Relaxed crystal structures

BiMnO3 (P21/c), relaxed in r2SCAN+U:
{"group": "P2_1/c", "cell": {"a": 9.685, "b": 5.519, "c": 9.898, "beta": 111.12}, "sites": [["Bi", "4e", 0.1134, 0.0326, 0.3757], ["Bi", "4e", 0.377, 0.0241, 0.1414], ["Mn", "2a", 0, 0, 0], ["Mn", "2d", 0.5, 0, 0.5], ["Mn", "4e", 0.2531, 0.0215, 0.7416], ["O", "4e", 0.1016, 0.6705, 0.1057], ["O", "4e", 0.1314, 0.0661, 0.8915], ["O", "4e", 0.1429, 0.1765, 0.1617], ["O", "4e", 0.3369, 0.058, 0.5606], ["O", "4e", 0.3894, 0.7377, 0.3287], ["O", "4e", 0.4174, 0.2457, 0.3403]]}

Mn15AlO24 (R-3), relaxed in r2SCAN+U:
{"group": "R-3", "cell": {"a": 13.386, "c": 8.093}, "sites": [["Mn", "9d", 0.5, 0, 0.5], ["Mn", "18f", 0.014, 0.2365, 0.5228], ["Mn", "18f", 0.0734, 0.8948, 0.1465], ["Al", "3b", 0, 0, 0.5], ["O", "18f", 0.0117, 0.734, 0.2179], ["O", "18f", 0.0293, 0.5387, 0.2688], ["O", "18f", 0.0561, 0.8832, 0.9022], ["O", "18f", 0.0591, 0.9193, 0.3757]]}

BiMn3Cr4O12 (Im-3), relaxed in r2SCAN+U:
{"group": "Im-3", "cell": {"a": 7.406}, "sites": [["Bi", "2a", 0, 0, 0], ["Mn", "6b", 0, 0.5, 0.5], ["Cr", "8c", 0.25, 0.25, 0.25], ["O", "24g", 0, 0.3088, 0.1763]]}

LiMn2O4 (Imma), relaxed in r2SCAN+U:
{"group": "Imma", "cell": {"a": 5.682, "b": 5.727, "c": 8.667}, "sites": [["Li", "4e", 0, 0.25, 0.1123], ["Mn", "4b", 0, 0, 0.5], ["Mn", "4d", 0.25, 0.25, 0.75], ["O", "8h", 0, 0.9708, 0.2476], ["O", "8i", 0.2735, 0.25, 0.973]]}

Mn3CrO6 (P1), relaxed in r2SCAN+U:
{"group": "P1", "cell": {"a": 5.548, "b": 5.469, "c": 5.365, "alpha": 55.95, "beta": 56.13, "gamma": 53.77}, "sites": [["Cr", "1a", 0.148, 0.148, 0.148], ["Mn", "1a", 0.3546, 0.3609, 0.3381], ["Mn", "1a", 0.6335, 0.6348, 0.6404], ["Mn", "1a", 0.8377, 0.8417, 0.8326], ["O", "1a", 0.5508, 0.941, 0.2319], ["O", "1a", 0.2124, 0.5544, 0.9506], ["O", "1a", 0.9217, 0.2304, 0.5585], ["O", "1a", 0.4426, 0.0372, 0.753], ["O", "1a", 0.766, 0.4496, 0.0219], ["O", "1a", 0.0538, 0.7677, 0.4325]]}
